Relaxed structures from a DFT study of the aqueous cleavage of the Si-Si bond of SiHF2-SiH3 (a cluster model of silicon) by OH⁻; 3 further explicit waters

They can include metastable forms and fragments. Learned potentials proposed many of the starting structures.

The reactants' complex (2 F, 11 H, 4 O and 2 Si atoms, charge -1, singlet), relaxed in B3LYP-D4 in a continuum of water:
19
pbc="F F F"
F 1.662 3.036 0.219
Si 0.942 1.581 0.113
F -0.48 1.808 0.868
Si 0.569 1.142 -2.158
O -0.711 -1.704 0.497
O -2.704 -0.092 -0.04
O 1.467 -1.54 -0.9
O -0.199 -0.96 2.945
H 1.736 0.684 0.966
H 1.857 0.831 -2.821
H -0.427 0.07 -2.362
H 0.036 2.408 -2.735
H -1.03 -2.617 0.515
H -2.357 0.774 0.218
H -1.939 -0.731 0.156
H 0.617 -1.633 -0.34
H 2.191 -1.568 -0.259
H -0.412 -1.254 1.993
H -0.817 -0.236 3.123

The products' complex (2 F, 11 H, 4 O and 2 Si atoms, charge -1, singlet), relaxed in B3LYP-D4 in a continuum of water:
19
pbc="F F F"
F 2.786 0.737 0.065
Si 1.373 1.62 -0.338
F -0.07 2.521 -0.742
Si -2.569 -0.56 -0.146
O 1.117 0.579 -1.644
O 0.793 -1.467 1.827
O 1.101 -2.135 -0.904
O 0.712 1.199 1.161
H 2.171 2.858 -0.495
H -1.857 -0.263 -1.411
H -4.032 -0.593 -0.399
H -2.271 0.493 0.854
H 0.3 0.773 -2.127
H -0.184 1.544 1.293
H 0.982 -2.018 0.064
H -0.087 -1.703 2.158
H -2.134 -1.878 0.377
H 1.126 -1.211 -1.236
H 0.743 -0.497 1.642

An intermediate (2 F, 11 H, 4 O and 2 Si atoms, charge -1, singlet), relaxed in B3LYP-D4 in a continuum of water:
19
pbc="F F F"
F -1.998 0.991 -0.69
Si -0.686 0.33 -1.715
F 0.598 -0.288 -2.717
Si -0.806 -1.758 -0.627
O 0.38 1.517 -1.125
O 0.91 -0.126 2.425
O -1.447 1.329 2.007
O 2.501 0.501 0.27
H -1.498 0.664 -2.914
H -1.648 -1.788 0.602
H -1.371 -2.789 -1.55
H 0.547 -2.252 -0.24
H 1.788 0.875 -0.305
H 1.516 0.034 1.659
H 0.743 -1.08 2.416
H -1.685 1.202 1.068
H -0.626 0.8 2.129
H 2.815 -0.285 -0.202
H -0.034 2.124 -0.492

An intermediate (2 F, 11 H, 4 O and 2 Si atoms, charge -1, singlet), relaxed in B3LYP-D4 in a continuum of water:
19
pbc="F F F"
F 3.906 0.989 -0.567
Si 2.361 0.694 -0.232
F 1.565 1.53 -1.361
Si -1.131 0.922 1.986
O 2.142 -0.879 -0.404
O -1.449 1.218 -1.338
O -1.711 -1.466 -1.765
O -0.018 -2.11 0.269
H 2.046 1.275 1.07
H -0.652 -0.475 2.412
H -0.127 1.692 2.841
H -2.298 0.987 2.971
H 1.286 -1.367 -0.137
H -1.374 1.195 -0.334
H -0.561 1.483 -1.629
H -1.341 -1.693 -2.632
H -1.627 -0.48 -1.695
H -0.656 -1.936 -0.473
H -0.359 -1.58 1.017
